Relaxed crystal structures

MgAl2SiN4 (I-42m), relaxed in rev-vdW-DF2:
{"group": "I-42m", "cell": {"a": 4.485, "c": 8.465}, "sites": [["Mg", "2a", 0, 0, 0], ["Al", "4d", 0, 0.5, 0.25], ["Si", "2b", 0, 0, 0.5], ["N", "8i", 0.2213, 0.2213, 0.3737]]}

MgAl2SiN4 (Pmn21), relaxed in rev-vdW-DF2:
{"group": "Pmn2_1", "cell": {"a": 6.352, "b": 5.353, "c": 5.01}, "sites": [["Mg", "2a", 0, 0.1617, 0], ["Si", "2a", 0, 0.8213, 0.5116], ["Al", "4b", 0.2486, 0.3323, 0.5087], ["N", "2a", 0, 0.1426, 0.4242], ["N", "2a", 0, 0.7973, 0.8623], ["N", "4b", 0.2778, 0.3343, 0.8867]]}

PrNHCl (P63mc), relaxed in rev-vdW-DF2:
{"group": "P6_3mc", "cell": {"a": 4.022, "c": 10.162}, "sites": [["Pr", "2b", "1/3", "2/3", 0], ["N", "2a", 0, 0, 0.0594], ["H", "2a", 0, 0, 0.1614], ["Cl", "2b", "1/3", "2/3", 0.3063]]}

PrNHCl (Pnma), relaxed in rev-vdW-DF2:
{"group": "Pnma", "cell": {"a": 7.089, "b": 4.035, "c": 8.817}, "sites": [["Pr", "4c", 0.1791, 0.25, 0.0995], ["N", "4c", 0.8565, 0.25, 0.052], ["H", "4c", 0.7183, 0.25, 0.0881], ["Cl", "4c", 0.4813, 0.25, 0.8349]]}

MgGa2SnN4 (I-42m), relaxed in rev-vdW-DF2:
{"group": "I-42m", "cell": {"a": 4.673, "c": 9.389}, "sites": [["Mg", "2a", 0, 0, 0], ["Ga", "4d", 0, 0.5, 0.25], ["Sn", "2b", 0, 0, 0.5], ["N", "8i", 0.2491, 0.2491, 0.1331]]}

MgGa2SnN4 (Pmn21), relaxed in rev-vdW-DF2:
{"group": "Pmn2_1", "cell": {"a": 6.631, "b": 5.758, "c": 5.369}, "sites": [["Mg", "2a", 0, 0.1731, 0], ["Sn", "2a", 0, 0.8303, 0.5029], ["Ga", "4b", 0.25, 0.3379, 0.5036], ["N", "2a", 0, 0.1765, 0.3914], ["N", "2a", 0, 0.8213, 0.8929], ["N", "4b", 0.2507, 0.3459, 0.8697]]}

Dy2(CN2)3 (C2/m), relaxed in rev-vdW-DF2:
{"group": "C2/m", "cell": {"a": 14.221, "b": 3.754, "c": 5.234, "beta": 95.58}, "sites": [["Dy", "4i", 0.1341, 0, 0.5703], ["C", "2a", 0, 0, 0], ["C", "4i", 0.3283, 0, 0.9049], ["N", "4i", 0.0125, 0, 0.2359], ["N", "4i", 0.3097, 0, 0.6669], ["N", "4i", 0.3435, 0, 0.1373]]}

Ba2ZnN2 (I4/mmm), relaxed in rev-vdW-DF2:
{"group": "I4/mmm", "cell": {"a": 4.152, "c": 12.911}, "sites": [["Ba", "4e", 0, 0, 0.3447], ["Zn", "2a", 0, 0, 0], ["N", "4e", 0, 0, 0.1419]]}
